Relaxed point defects in Pt3P5Sb (P3)

Each is one defect in a periodic cell, named by the atoms that it adds and removes. Nearby atoms may have rearranged, and its site needn't be the most stable one. Unless it was free, the lattice is the bulk crystal's, which may come from another functional.

One P vacancy (P59Pt36Sb12, charge -1, atomic moments summing to 1.4 μB), loosely relaxed in r2SCAN:
107
Lattice="8.2884 0 -10.1761 -4.1442 7.178 -10.1761 4.1442 7.178 10.1761" pbc="T T T"
P 4.173 7.228 -16.601
Sb 4.177 7.215 -14.122
Pt 4.097 4.731 -13.416
Pt 2.037 8.438 -13.405
Pt 6.299 8.454 -13.408
P 6.206 4.917 -12.211
P 1.158 6.523 -12.182
P 5.059 10.121 -12.183
P 7.396 1.867 -11.452
P 6.226 7.007 -11.466
P 2.95 5.453 -11.447
P -2.053 6.996 -11.424
P 3.257 9.062 -11.436
P 7.106 12.611 -11.447
Pt 2.064 3.596 -10.177
Pt 6.23 3.577 -10.192
Pt -0.004 7.169 -10.156
Pt 4.143 7.175 -10.185
Pt 8.278 7.155 -10.187
Pt 2.082 10.761 -10.171
Pt 6.207 10.776 -10.161
P 0.011 4.784 -9.591
P 8.273 4.766 -9.637
P 4.146 11.948 -9.604
P 5.065 5.31 -8.92
P 2.075 7.311 -8.901
P 5.295 8.903 -8.906
P 6.212 2.211 -8.215
P 3.259 4.254 -8.21
P -1.186 7.904 -8.169
P 7.11 7.85 -8.212
P 2.056 9.403 -8.19
P 7.423 11.425 -8.198
P 0.001 4.783 -7.392
P 8.281 4.783 -7.438
P 4.161 11.958 -7.404
Pt 4.146 2.379 -7.036
Pt 8.303 9.533 -7.013
Pt -0.03 9.624 -7.008
Pt 8.22 2.418 -6.888
Pt 2.122 5.924 -6.894
Pt 6.235 6.045 -6.91
Pt -2.046 6.071 -6.893
Pt 4.073 9.547 -6.894
Pt 6.298 13.101 -6.899
P 4.142 7.168 -6.427
Sb 5.093 0.541 -5.483
Sb 2.074 2.472 -5.483
Sb 5.263 4.121 -5.481
Sb 9.262 7.623 -5.496
Sb 0.914 7.765 -5.489
Sb 6.239 9.656 -5.479
Sb 9.414 11.306 -5.484
Sb 1.099 11.325 -5.442
Sb -2.112 10.395 -5.313
P -1.043 2.969 -4.644
P 7.248 2.971 -4.64
P 2.045 4.773 -4.647
P 7.268 6.52 -4.63
P -1.057 6.629 -4.639
P 3.109 10.165 -4.646
P 6.223 11.956 -4.645
P 3.119 13.732 -4.641
Sb 4.146 7.17 -3.942
Pt 8.22 4.718 -3.306
Pt -0.012 4.786 -3.35
Pt 4.166 11.956 -3.327
Pt 2.135 1.146 -3.244
Pt 4.068 4.71 -3.237
Pt 6.307 8.34 -3.237
Pt 2.047 8.445 -3.23
Pt 10.33 8.417 -3.242
Pt 0.044 11.836 -3.134
P 4.127 2.373 -2.7
P 0.026 9.558 -2.666
P 8.295 9.557 -2.709
P 9.449 6.458 -2.057
P 0.911 2.893 -2.041
P 6.161 4.903 -2.005
P 1.15 6.524 -2.032
P 5.085 10.086 -2.021
P 2.132 12.088 -1.981
P 2.934 5.452 -1.28
P 6.228 6.986 -1.268
P 3.267 9.069 -1.267
P 4.138 2.382 -0.537
P 0.013 9.562 -0.509
P 8.292 9.555 -0.542
Pt 2.056 3.592 -0.028
Pt 8.286 7.136 -0.014
Pt 4.147 7.178 -0.014
Pt 2.114 10.769 0.021
Pt 0.002 14.346 0.005
P 5.073 5.318 1.25
P 2.077 7.323 1.231
P 1.148 1.745 1.286
P 10.367 7.294 1.257
P 5.299 8.898 1.268
P 0.933 12.496 1.277
P 3.266 4.243 1.903
P 7.118 7.848 1.957
P 2.066 9.39 1.975
Pt 2.126 5.861 3.151
Pt 6.246 6.041 3.275
Pt 4.064 9.529 3.282
P 4.129 7.128 3.735
Sb 4.111 7.077 6.234

One P vacancy (P59Pt36Sb12, charge -3), loosely relaxed in r2SCAN:
107
Lattice="8.2884 0 -10.1761 -4.1442 7.178 -10.1761 4.1442 7.178 10.1761" pbc="T T T"
P 4.166 7.219 -16.61
Sb 4.18 7.22 -14.134
Pt 4.103 4.732 -13.418
Pt 2.041 8.438 -13.407
Pt 6.3 8.445 -13.413
P 6.207 4.918 -12.207
P 1.167 6.524 -12.177
P 5.065 10.12 -12.194
P 7.394 1.867 -11.453
P 6.224 7.007 -11.464
P 7.097 12.607 -11.463
P 2.958 5.455 -11.447
P -2.039 6.989 -11.424
P 3.263 9.062 -11.436
Pt 2.066 3.598 -10.172
Pt 6.221 3.572 -10.192
Pt 0.003 7.178 -10.152
Pt 4.149 7.169 -10.178
Pt 8.277 7.165 -10.19
Pt 2.078 10.763 -10.169
Pt 6.205 10.77 -10.167
P 0.015 4.792 -9.585
P 8.271 4.768 -9.631
P 4.141 11.946 -9.608
P 5.068 5.305 -8.916
P 2.083 7.315 -8.898
P 5.299 8.899 -8.905
P 6.199 2.21 -8.217
P 3.258 4.257 -8.204
P 7.115 7.848 -8.213
P -1.189 7.906 -8.167
P 2.06 9.406 -8.181
P 7.424 11.425 -8.208
P 0.003 4.783 -7.392
P 8.292 4.769 -7.43
P 4.154 11.954 -7.408
Pt 4.135 2.378 -7.034
Pt 8.303 9.534 -7.017
Pt -0.032 9.616 -7.004
Pt 8.206 2.398 -6.905
Pt 2.121 5.925 -6.89
Pt 6.24 6.04 -6.905
Pt -2.051 6.066 -6.897
Pt 4.078 9.544 -6.894
Pt 6.297 13.102 -6.919
P 4.144 7.165 -6.423
Sb 5.099 0.542 -5.488
Sb 2.066 2.473 -5.48
Sb 5.272 4.112 -5.472
Sb 9.268 7.615 -5.502
Sb 0.913 7.767 -5.487
Sb 6.243 9.662 -5.478
Sb 9.42 11.3 -5.485
Sb 1.069 11.331 -5.426
Sb -2.137 10.367 -5.323
P 6.234 11.964 -4.655
P -1.04 2.962 -4.645
P 7.271 2.968 -4.643
P 2.04 4.774 -4.646
P 7.278 6.515 -4.618
P -1.06 6.629 -4.638
P 3.1 10.178 -4.644
P 3.125 13.736 -4.634
Sb 4.144 7.173 -3.939
Pt -0.02 4.786 -3.355
Pt 8.226 4.714 -3.298
Pt 4.188 11.961 -3.318
Pt 2.135 1.153 -3.24
Pt 4.064 4.716 -3.228
Pt 6.307 8.342 -3.24
Pt 10.332 8.414 -3.241
Pt 2.042 8.452 -3.229
Pt 0.073 11.862 -3.106
P 4.131 2.377 -2.699
P 0.01 9.582 -2.684
P 8.296 9.557 -2.711
P 9.45 6.45 -2.064
P 0.907 2.896 -2.036
P 6.161 4.9 -2.007
P 1.142 6.529 -2.031
P 5.089 10.089 -2.019
P 2.158 12.084 -1.988
P 2.928 5.461 -1.277
P 6.222 6.98 -1.272
P 3.267 9.077 -1.267
P 4.14 2.388 -0.535
P 0.015 9.568 -0.522
P 8.289 9.551 -0.546
Pt 2.058 3.594 -0.024
Pt 8.279 7.134 -0.019
Pt 4.142 7.189 -0.017
Pt 2.128 10.785 0.024
Pt 0.003 14.345 -0.005
P 2.065 7.331 1.227
P 10.361 7.298 1.242
P 1.152 1.745 1.286
P 5.061 5.316 1.256
P 5.297 8.896 1.269
P 0.934 12.5 1.268
P 3.258 4.24 1.923
P 7.11 7.844 1.959
P 2.064 9.387 1.963
Pt 2.117 5.858 3.151
Pt 6.241 6.037 3.285
Pt 4.061 9.524 3.279
P 4.121 7.119 3.748
Sb 4.11 7.071 6.24

One P vacancy (P59Pt36Sb12, charge +2, atomic moments summing to 0.6 μB), loosely relaxed in r2SCAN:
107
Lattice="8.2884 0 -10.1761 -4.1442 7.178 -10.1761 4.1442 7.178 10.1761" pbc="T T T"
P 4.15 7.177 -16.598
Sb 4.159 7.184 -14.104
Pt 4.091 4.718 -13.414
Pt 2.042 8.453 -13.414
Pt 6.309 8.374 -13.344
P 6.202 4.906 -12.21
P 1.158 6.532 -12.2
P 5.026 10.127 -12.186
P 2.949 5.461 -11.451
P 7.401 1.892 -11.446
P -2.055 7.029 -11.443
P 6.215 6.979 -11.416
P 3.234 9.06 -11.446
P 7.074 12.662 -11.418
Pt 2.061 3.608 -10.177
Pt 6.234 3.595 -10.18
Pt 8.282 7.01 -10.172
Pt -0.005 7.172 -10.176
Pt 4.131 7.176 -10.182
Pt 2.08 10.76 -10.182
Pt 6.081 10.858 -10.181
P 8.307 4.711 -9.584
P 0.055 4.836 -9.588
P 4.073 11.989 -9.586
P 5.058 5.33 -8.912
P 2.077 7.312 -8.909
P 5.267 8.926 -8.93
P 7.11 7.885 -8.272
P 7.423 11.428 -8.281
P 6.211 2.231 -8.209
P 3.258 4.263 -8.209
P -1.169 7.873 -8.201
P 2.05 9.407 -8.202
P -0.008 4.783 -7.389
P 8.296 4.801 -7.388
P 4.161 11.957 -7.39
Pt 8.287 9.567 -7.069
Pt 4.143 2.39 -7.039
Pt 0.003 9.569 -7.007
Pt 8.224 2.378 -6.896
Pt 2.123 5.931 -6.895
Pt -2.048 6.068 -6.895
Pt 6.231 6.077 -6.914
Pt 4.057 9.546 -6.9
Pt 6.292 13.101 -6.917
P 4.138 7.181 -6.425
Sb 5.093 0.552 -5.489
Sb 2.075 2.489 -5.489
Sb 5.264 4.144 -5.49
Sb 9.232 7.74 -5.498
Sb 6.231 9.67 -5.502
Sb 9.402 11.306 -5.499
Sb 0.944 7.741 -5.445
Sb -2.052 9.673 -5.446
Sb 1.116 11.305 -5.44
P -1.043 2.98 -4.654
P 7.249 2.994 -4.649
P 2.062 4.781 -4.646
P 10.357 4.787 -4.609
P -1.031 6.574 -4.618
P 7.258 6.58 -4.647
P 3.11 10.16 -4.614
P 6.216 11.961 -4.647
P 3.124 13.747 -4.641
Sb 4.135 7.191 -3.93
Pt -0.001 4.772 -3.347
Pt 8.277 4.789 -3.343
Pt 4.155 11.967 -3.342
Pt 2.154 1.185 -3.235
Pt 4.091 4.719 -3.238
Pt 2.02 8.45 -3.158
Pt 6.3 8.365 -3.238
Pt 10.327 8.453 -3.233
Pt -0.042 11.885 -3.157
P 4.144 2.39 -2.706
P 8.284 9.572 -2.698
P -0.006 9.567 -2.582
P 0.928 2.916 -2.025
P 6.202 4.914 -2.03
P 1.147 6.46 -2.004
P 9.437 6.538 -2.031
P 5.082 10.094 -2.029
P 2.12 12.119 -2.003
P 2.968 5.44 -1.27
P 6.224 7.001 -1.271
P 3.277 9.073 -1.237
P 4.144 2.392 -0.537
P 8.29 9.573 -0.535
Pt 0.006 0.014 -0.007
Pt 2.072 3.6 0.001
Pt 4.151 7.166 -0.005
Pt 8.282 7.16 -0.003
Pt 2.22 10.843 0.006
P 0.952 12.518 1.249
P 1.156 1.728 1.27
P 5.064 5.318 1.268
P 2.081 7.271 1.252
P 10.373 7.313 1.262
P 5.292 8.899 1.266
P 2.036 9.393 1.894
P 3.27 4.246 1.975
P 7.109 7.858 1.965
Pt 2.143 5.916 3.276
Pt 6.238 6.045 3.283
Pt 4.057 9.534 3.265
P 4.144 7.166 3.756
Sb 4.142 7.166 6.249

One P vacancy (P59Pt36Sb12, charge -2, atomic moments summing to 0.7 μB), loosely relaxed in r2SCAN:
107
Lattice="8.2884 0 -10.1761 -4.1442 7.178 -10.1761 4.1442 7.178 10.1761" pbc="T T T"
P 4.172 7.224 -16.6
Sb 4.18 7.213 -14.119
Pt 4.096 4.726 -13.415
Pt 2.041 8.439 -13.404
Pt 6.3 8.444 -13.417
P 6.203 4.916 -12.204
P 1.161 6.523 -12.18
P 5.062 10.118 -12.195
P 7.395 1.869 -11.454
P 6.218 7.006 -11.463
P 7.104 12.607 -11.451
P 2.952 5.455 -11.445
P -2.048 7 -11.426
P 3.26 9.063 -11.433
Pt 2.065 3.596 -10.176
Pt 6.231 3.573 -10.186
Pt -0.003 7.172 -10.153
Pt 4.141 7.169 -10.178
Pt 8.273 7.162 -10.193
Pt 2.079 10.765 -10.167
Pt 6.203 10.771 -10.166
P 0.01 4.785 -9.593
P 8.274 4.771 -9.631
P 4.143 11.946 -9.607
P 5.066 5.306 -8.919
P 2.076 7.309 -8.896
P 5.295 8.899 -8.904
P 6.221 2.211 -8.208
P 3.261 4.25 -8.206
P 7.113 7.848 -8.214
P -1.187 7.904 -8.166
P 2.054 9.402 -8.189
P 7.42 11.426 -8.202
P 0.002 4.783 -7.395
P 8.293 4.784 -7.431
P 4.156 11.955 -7.407
Pt 4.151 2.377 -7.032
Pt 8.304 9.535 -7.018
Pt -0.031 9.617 -7.004
Pt 8.231 2.416 -6.884
Pt 2.124 5.918 -6.89
Pt 6.237 6.039 -6.91
Pt -2.048 6.065 -6.895
Pt 4.069 9.544 -6.895
Pt 6.295 13.104 -6.9
P 4.144 7.165 -6.426
Sb 5.095 0.543 -5.48
Sb 2.072 2.473 -5.486
Sb 5.268 4.118 -5.471
Sb 9.267 7.618 -5.503
Sb 0.912 7.761 -5.487
Sb 6.239 9.654 -5.483
Sb 9.413 11.302 -5.484
Sb 1.094 11.327 -5.447
Sb -2.1 10.39 -5.301
P -1.043 2.967 -4.647
P 7.262 2.975 -4.636
P 2.039 4.771 -4.645
P 7.274 6.523 -4.626
P -1.059 6.625 -4.64
P 3.104 10.166 -4.644
P 6.224 11.953 -4.646
P 3.119 13.738 -4.64
Sb 4.146 7.168 -3.94
Pt 8.223 4.725 -3.298
Pt -0.02 4.784 -3.35
Pt 4.165 11.962 -3.327
Pt 2.134 1.155 -3.244
Pt 4.063 4.711 -3.23
Pt 6.305 8.342 -3.238
Pt 2.047 8.441 -3.23
Pt 10.329 8.418 -3.244
Pt 0.043 11.84 -3.137
P 4.13 2.375 -2.695
P 0.02 9.558 -2.675
P 8.294 9.554 -2.708
P 9.455 6.454 -2.064
P 0.911 2.899 -2.035
P 6.159 4.899 -2.006
P 1.144 6.522 -2.029
P 5.084 10.09 -2.023
P 2.131 12.094 -1.987
P 2.931 5.455 -1.275
P 6.23 6.983 -1.269
P 3.265 9.076 -1.269
P 4.139 2.385 -0.532
P 0.01 9.562 -0.517
P 8.293 9.554 -0.542
Pt 2.058 3.592 -0.02
Pt 8.294 7.135 -0.018
Pt 4.146 7.188 -0.024
Pt 2.111 10.78 0.015
Pt 0.003 14.348 -0.005
P 2.07 7.332 1.217
P 1.149 1.742 1.286
P 5.064 5.32 1.253
P 10.371 7.296 1.255
P 5.298 8.896 1.266
P 0.929 12.5 1.273
P 3.262 4.243 1.921
P 7.12 7.852 1.953
P 2.065 9.39 1.96
Pt 2.122 5.867 3.143
Pt 6.246 6.049 3.276
Pt 4.062 9.528 3.277
P 4.122 7.122 3.736
Sb 4.115 7.083 6.232

One P vacancy (P59Pt36Sb12, charge -4, atomic moments summing to 0.7 μB), loosely relaxed in r2SCAN:
107
Lattice="8.2884 0 -10.1761 -4.1442 7.178 -10.1761 4.1442 7.178 10.1761" pbc="T T T"
P 4.17 7.224 -16.606
Sb 4.18 7.22 -14.129
Pt 4.103 4.73 -13.42
Pt 2.04 8.442 -13.408
Pt 6.299 8.433 -13.409
P 6.206 4.917 -12.204
P 1.167 6.528 -12.178
P 5.062 10.13 -12.208
P 7.397 1.864 -11.45
P 6.221 7.004 -11.461
P 7.098 12.603 -11.479
P 2.955 5.455 -11.449
P -2.039 6.987 -11.42
P 3.263 9.072 -11.437
Pt 2.067 3.596 -10.174
Pt 6.221 3.57 -10.192
Pt 4.148 7.166 -10.185
Pt 8.274 7.166 -10.193
Pt 2.072 10.768 -10.162
Pt 6.202 10.773 -10.173
Pt 0.002 7.179 -10.148
P 0.016 4.794 -9.587
P 8.272 4.768 -9.625
P 4.138 11.946 -9.611
P 5.066 5.305 -8.919
P 2.086 7.317 -8.899
P 5.299 8.896 -8.91
P 6.203 2.21 -8.214
P 3.259 4.256 -8.204
P 7.115 7.848 -8.213
P -1.189 7.908 -8.167
P 2.063 9.406 -8.182
P 7.425 11.422 -8.212
P 0.001 4.783 -7.395
P 8.303 4.773 -7.422
P 4.157 11.953 -7.41
Pt 4.136 2.378 -7.035
Pt 8.305 9.533 -7.017
Pt -0.027 9.609 -7.013
Pt 8.21 2.403 -6.896
Pt 2.116 5.925 -6.894
Pt 6.24 6.035 -6.908
Pt -2.049 6.067 -6.898
Pt 4.079 9.538 -6.894
Pt 6.304 13.099 -6.917
P 4.142 7.16 -6.422
Sb 5.102 0.542 -5.489
Sb 2.067 2.475 -5.479
Sb 5.276 4.11 -5.462
Sb 9.267 7.613 -5.496
Sb 0.906 7.77 -5.487
Sb 6.244 9.656 -5.477
Sb 9.422 11.3 -5.487
Sb 1.069 11.324 -5.435
Sb -2.106 10.387 -5.287
P 2.034 4.779 -4.651
P 6.234 11.96 -4.655
P -1.039 2.962 -4.646
P 7.286 2.978 -4.634
P 7.281 6.516 -4.623
P -1.059 6.627 -4.641
P 3.103 10.177 -4.65
P 3.129 13.735 -4.632
Sb 4.145 7.169 -3.936
Pt -0.022 4.786 -3.355
Pt 8.208 4.732 -3.283
Pt 4.191 11.964 -3.313
Pt 2.132 1.149 -3.238
Pt 4.048 4.715 -3.22
Pt 6.309 8.336 -3.237
Pt 10.332 8.417 -3.239
Pt 2.041 8.451 -3.23
Pt 0.075 11.851 -3.121
P 4.128 2.376 -2.696
P 0.003 9.576 -2.69
P 8.296 9.554 -2.71
P 9.447 6.446 -2.076
P 0.908 2.896 -2.034
P 6.151 4.885 -2.008
P 1.14 6.529 -2.032
P 5.089 10.089 -2.022
P 2.154 12.086 -1.992
P 2.927 5.465 -1.271
P 6.212 6.97 -1.269
P 3.268 9.082 -1.269
P 4.141 2.388 -0.531
P 8.29 9.549 -0.547
P 0.015 9.569 -0.529
Pt 2.059 3.594 -0.02
Pt 8.279 7.131 -0.024
Pt 4.138 7.198 -0.015
Pt 2.132 10.787 0.025
Pt 0.003 14.342 0.001
P 2.063 7.332 1.219
P 10.359 7.296 1.244
P 1.153 1.747 1.292
P 5.056 5.317 1.258
P 5.296 8.898 1.268
P 0.934 12.498 1.266
P 3.253 4.24 1.936
P 7.11 7.844 1.956
P 2.064 9.388 1.961
Pt 2.122 5.875 3.146
Pt 6.242 6.037 3.283
Pt 4.063 9.528 3.277
P 4.119 7.12 3.746
Sb 4.107 7.062 6.238

One interstitial Pt atom (P60Pt37Sb12, charge +2), loosely relaxed in r2SCAN:
109
Lattice="8.2884 0 -10.1761 -4.1442 7.178 -10.1761 4.1442 7.178 10.1761" pbc="T T T"
P 4.156 7.189 -16.607
Sb 4.138 7.178 -14.121
Pt 4.087 4.714 -13.418
Pt 6.292 8.348 -13.414
Pt 2.046 8.478 -13.407
P 6.206 4.887 -12.218
P 1.188 6.583 -12.152
P 5.065 10.094 -12.21
P 7.389 1.89 -11.452
P 2.952 5.442 -11.452
P 6.238 6.97 -11.467
P 3.261 9.065 -11.456
P -2.082 7.041 -11.423
P 7.079 12.641 -11.436
Pt 8.278 0.012 -10.182
Pt 2.052 3.604 -10.172
Pt 6.23 3.584 -10.189
Pt 4.159 7.133 -10.231
Pt 8.282 7.12 -10.174
Pt -0.017 7.162 -10.179
Pt 6.195 10.775 -10.181
P 4.124 11.961 -9.691
P -0.01 4.786 -9.6
P 8.28 4.761 -9.613
P 2.064 7.268 -8.961
P 5.354 8.788 -9.033
P 5.071 5.3 -8.935
P 2.049 9.361 -8.299
P 6.204 2.247 -8.216
P 3.258 4.26 -8.222
P -1.191 7.849 -8.223
P 7.145 7.823 -8.224
P 7.396 11.45 -8.222
P 4.214 12.254 -7.541
P -0.008 4.788 -7.401
P 8.293 4.771 -7.413
Pt 4.115 9.326 -7.18
Pt -0.02 9.545 -7.056
Pt 4.139 2.402 -7.041
Pt 8.267 9.576 -7.04
Pt 6.296 13.178 -6.956
Pt 8.21 2.379 -6.91
Pt 2.129 5.918 -6.916
Pt 6.251 6.026 -6.915
Pt -2.051 6.06 -6.9
P 4.177 7.109 -6.496
Pt 3.363 11.211 -5.682
Sb 5.103 0.585 -5.488
Sb 2.072 2.501 -5.498
Sb 5.264 4.126 -5.486
Sb 0.949 7.743 -5.469
Sb 9.216 7.739 -5.492
Sb -2.081 9.653 -5.489
Sb 6.161 9.67 -5.539
Sb 9.391 11.312 -5.493
Sb 0.899 11.371 -5.544
P -1.059 2.983 -4.656
P 7.258 2.994 -4.651
P 7.251 6.569 -4.654
P 2.047 4.787 -4.65
P 10.335 4.775 -4.637
P -1.026 6.561 -4.646
P 6.219 11.983 -4.604
P 3.13 13.792 -4.618
Sb 4.118 7.205 -3.985
P 3.32 9.969 -3.921
Pt -0.016 4.76 -3.348
Pt 8.277 4.788 -3.348
Pt 6.278 8.375 -3.255
Pt 2.146 1.207 -3.232
Pt 4.081 4.73 -3.241
Pt 10.314 8.451 -3.237
Pt -0.063 11.904 -3.207
Pt 4.193 12.079 -3.177
Pt 1.946 8.389 -3.111
P 4.14 2.397 -2.702
P -0.054 9.565 -2.661
P 8.274 9.575 -2.715
P 0.907 2.92 -2.027
P 6.197 4.923 -2.044
P 1.11 6.456 -2
P 9.433 6.53 -2.036
P 5.058 10.08 -1.985
P 2.041 12.138 -1.965
P 2.934 5.44 -1.271
P 6.211 7.006 -1.283
P 3.236 9.038 -1.173
P 4.131 2.398 -0.538
P -0.012 9.558 -0.503
P 8.277 9.579 -0.548
Pt 2.047 3.595 -0.01
Pt 6.22 3.591 -0.028
Pt 4.134 7.162 0.002
Pt 8.269 7.176 -0.04
Pt 2.076 10.775 0.02
P 5.049 5.315 1.242
P 10.367 7.347 1.228
P 1.139 1.732 1.262
P 2.065 7.291 1.266
P 5.272 8.921 1.265
P 0.917 12.507 1.264
P 3.244 4.249 1.944
P 7.104 7.903 1.932
P 2.048 9.397 1.974
Pt 6.197 6.136 3.242
Pt 2.117 5.919 3.271
Pt 4.049 9.553 3.277
P 4.108 7.19 3.757
Sb 4.136 7.193 6.251

One interstitial Pt atom (P60Pt37Sb12, charge +4), loosely relaxed in r2SCAN:
109
Lattice="8.2884 0 -10.1761 -4.1442 7.178 -10.1761 4.1442 7.178 10.1761" pbc="T T T"
P 4.136 7.181 -16.615
Sb 4.126 7.184 -14.132
Pt 4.082 4.726 -13.397
Pt 6.299 8.361 -13.43
Pt 2.021 8.465 -13.428
P 5.087 10.131 -12.269
P 6.201 4.884 -12.198
P 1.133 6.548 -12.195
P 2.909 5.438 -11.457
P 6.279 6.991 -11.491
P 3.269 9.071 -11.507
P 7.095 12.689 -11.454
P 7.395 1.899 -11.433
P -2.09 7.021 -11.436
Pt 6.328 10.8 -10.269
Pt 8.277 0.013 -10.176
Pt 2.04 3.611 -10.163
Pt 6.229 3.59 -10.173
Pt 4.11 7.093 -10.225
Pt -0.036 7.153 -10.181
P -0.017 4.792 -9.597
P 8.293 4.767 -9.607
P 4.163 12.001 -9.514
P 5.936 8.555 -9.43
Pt 4.094 9.653 -9.178
P 5.044 5.294 -8.897
P 2.002 7.231 -8.91
P 1.963 9.328 -8.262
P 6.19 2.236 -8.207
P 3.238 4.253 -8.197
P -1.196 7.867 -8.212
P 7.423 11.455 -8.229
P 7.331 7.74 -8.116
P -0.015 4.791 -7.393
P 8.281 4.778 -7.4
P 4.13 12.041 -7.291
Pt 4.132 2.397 -7.027
Pt -0.038 9.583 -7.007
Pt 8.272 9.584 -7.026
Pt 8.198 2.381 -6.904
Pt 2.109 5.925 -6.89
Pt -2.056 6.066 -6.901
Pt 6.233 6.064 -6.887
Pt 6.272 13.116 -6.889
Pt 3.928 9.668 -6.604
P 4.109 7.233 -6.398
Sb 5.065 0.56 -5.486
Sb 2.065 2.498 -5.482
Sb 5.238 4.148 -5.48
Sb 0.93 7.736 -5.463
Sb 9.229 7.741 -5.456
Sb -2.102 9.69 -5.466
Sb 1.104 11.335 -5.46
Sb 9.401 11.329 -5.47
Sb 6.213 9.698 -5.44
P -1.05 2.994 -4.635
P 7.233 3.006 -4.649
P 2.048 4.789 -4.643
P 10.343 4.804 -4.632
P -1.039 6.563 -4.647
P 7.246 6.582 -4.629
P 6.195 11.991 -4.615
P 3.102 13.761 -4.61
P 3.059 10.214 -4.489
Sb 4.135 7.182 -3.921
Pt -0.01 4.786 -3.338
Pt 8.273 4.802 -3.346
Pt 4.129 11.989 -3.299
Pt 2.135 1.193 -3.223
Pt 4.075 4.733 -3.232
Pt 6.285 8.375 -3.216
Pt 2.037 8.463 -3.197
Pt 10.319 8.462 -3.215
Pt -0.069 11.917 -3.218
P 4.129 2.408 -2.71
P -0.006 9.582 -2.719
P 8.28 9.57 -2.682
P 0.913 2.925 -2.017
P 6.175 4.954 -2.029
P 1.172 6.509 -2.042
P 9.417 6.547 -2.014
P 5.064 10.114 -2.003
P 2.052 12.114 -1.999
P 2.949 5.454 -1.263
P 6.204 7.03 -1.26
P 3.26 9.079 -1.247
P 4.079 2.396 -0.555
P 0.099 9.568 -0.58
P 8.272 9.597 -0.522
Pt 2.04 3.602 0.004
Pt 6.085 3.653 -0.043
Pt 0.088 7.111 -0.017
Pt 4.136 7.195 0.005
Pt 8.26 7.19 0.007
Pt 2.106 10.786 0.007
P 1.133 1.735 1.266
P 5.016 5.351 1.272
P 2.098 7.307 1.282
P 10.361 7.319 1.275
P 5.269 8.929 1.281
P 0.932 12.519 1.267
P 3.225 4.273 1.977
P 7.094 7.887 1.969
P 2.058 9.421 1.975
Pt 2.111 5.935 3.286
Pt 6.221 6.087 3.293
Pt 4.045 9.562 3.287
P 4.123 7.189 3.758
Sb 4.133 7.189 6.242

One interstitial Pt atom (P60Pt37Sb12, charge -2), loosely relaxed in r2SCAN:
109
Lattice="8.2884 0 -10.1761 -4.1442 7.178 -10.1761 4.1442 7.178 10.1761" pbc="T T T"
P 4.223 7.221 -16.592
Sb 4.157 7.18 -14.11
Pt 4.105 4.718 -13.403
Pt 6.312 8.349 -13.432
Pt 2.042 8.447 -13.403
P 5.078 10.077 -12.262
P 6.221 4.92 -12.196
P 1.156 6.528 -12.192
P 3.267 9.065 -11.459
P 7.124 12.675 -11.492
P 7.395 1.906 -11.443
P 2.95 5.456 -11.449
P -2.063 7.006 -11.445
P 6.24 7.004 -11.446
Pt 6.319 10.75 -10.405
Pt 2.059 3.607 -10.187
Pt 6.24 3.602 -10.181
Pt -0.015 7.149 -10.183
Pt 4.143 7.174 -10.191
P 4.114 11.986 -9.89
P -0.002 4.777 -9.615
P 8.294 4.78 -9.606
P 5.066 5.319 -8.92
P 2.061 7.287 -8.915
P 5.294 8.898 -8.908
P 6.216 2.237 -8.213
P 3.261 4.239 -8.223
P -1.164 7.863 -8.22
P 7.127 7.855 -8.22
P 2.068 9.381 -8.201
P 7.474 11.418 -8.211
Pt 5.165 11.194 -8.1
P 0.001 4.776 -7.427
P 8.304 4.784 -7.418
Pt 4.142 2.377 -7.036
Pt 0.004 9.56 -7.041
Pt 8.33 9.552 -7.038
Pt 8.237 2.389 -6.904
Pt 2.128 5.861 -6.894
Pt 6.248 6.017 -6.907
Pt -2.012 6.066 -6.905
Pt 3.975 9.27 -6.78
Pt 6.415 13.226 -6.842
P 4.001 12.14 -6.538
P 4.135 7.031 -6.393
Sb 5.064 0.554 -5.459
Sb 2.068 2.477 -5.495
Sb 5.268 4.109 -5.48
Sb 0.974 7.719 -5.5
Sb 9.222 7.72 -5.475
Sb -2.044 9.678 -5.489
Sb 6.21 9.661 -5.514
Sb 1.116 11.313 -5.49
Sb 9.408 11.325 -5.49
P 7.261 2.978 -4.656
P 10.359 4.791 -4.652
P -1.041 3.003 -4.649
P 2.063 4.759 -4.634
P -1.002 6.568 -4.647
P 7.243 6.568 -4.647
P 3.113 10.159 -4.642
P 6.243 11.972 -4.615
P 3.064 13.783 -4.57
Sb 4.158 7.151 -3.917
Pt 8.29 4.776 -3.369
Pt 0.004 4.784 -3.339
Pt -0.042 11.912 -3.256
Pt 4.146 11.962 -3.304
Pt 2.141 1.204 -3.216
Pt 4.095 4.698 -3.226
Pt 2.051 8.441 -3.236
Pt 6.305 8.37 -3.234
Pt 10.321 8.465 -3.235
P 4.136 2.378 -2.68
P 0.025 9.561 -2.726
P 8.284 9.576 -2.691
P 0.917 2.931 -2.014
P 6.207 4.908 -2.043
P 1.164 6.513 -2.023
P 9.454 6.536 -2.043
P 5.079 10.098 -2.029
P 2.067 12.092 -2.031
P 2.949 5.442 -1.268
P 6.226 6.999 -1.283
P 3.266 9.062 -1.28
P 0.046 9.55 -0.563
P 4.136 2.377 -0.512
P 8.296 9.587 -0.523
Pt 6.215 3.576 -0.055
Pt 0.007 0.014 -0.012
Pt 2.061 3.601 0.004
Pt 0.013 7.15 -0.011
Pt 4.152 7.166 -0.015
Pt 8.278 7.18 -0.043
Pt 2.11 10.764 -0.024
P 0.962 12.514 1.24
P 1.157 1.734 1.266
P 5.083 5.316 1.262
P 2.086 7.297 1.254
P 10.381 7.323 1.276
P 5.295 8.91 1.255
P 7.11 7.849 1.947
P 2.073 9.4 1.946
P 3.272 4.26 1.958
Pt 2.118 5.926 3.268
Pt 6.148 6.127 3.284
Pt 4.044 9.568 3.268
P 4.083 7.215 3.741
Sb 4.134 7.201 6.226
